Relaxed surfaces of HfTa2Sb (Cmcm)

Miller indices refer to the conventional cell with roughly a = 3.6 Å, b = 19.7 Å, c = 4.5 Å. A slab's termination, or an adsorbate's site, needn't be the most stable one. Unless it was free, the lattice is the bulk crystal's, which may come from another functional.

A (010) slab (4 Hf, 4 Sb and 8 Ta atoms), relaxed in r2SCAN+rVV10:
16
Lattice="3.5589 0 0 0 4.4951 0 0 0 32.3347" pbc="T T F"
Hf 0 1.124 7.772
Sb 1.779 3.371 7.924
Ta 1.779 1.124 10.03
Ta 0 3.371 10.223
Ta 0 1.124 12.271
Ta 1.779 3.371 12.483
Sb 1.779 1.124 14.474
Hf 0 3.371 14.976
Hf 1.779 1.124 17.359
Sb 0 3.371 17.861
Ta 0 1.124 19.852
Ta 1.779 3.371 20.064
Ta 1.779 1.124 22.112
Ta 0 3.371 22.305
Sb 0 1.124 24.411
Hf 1.779 3.371 24.563
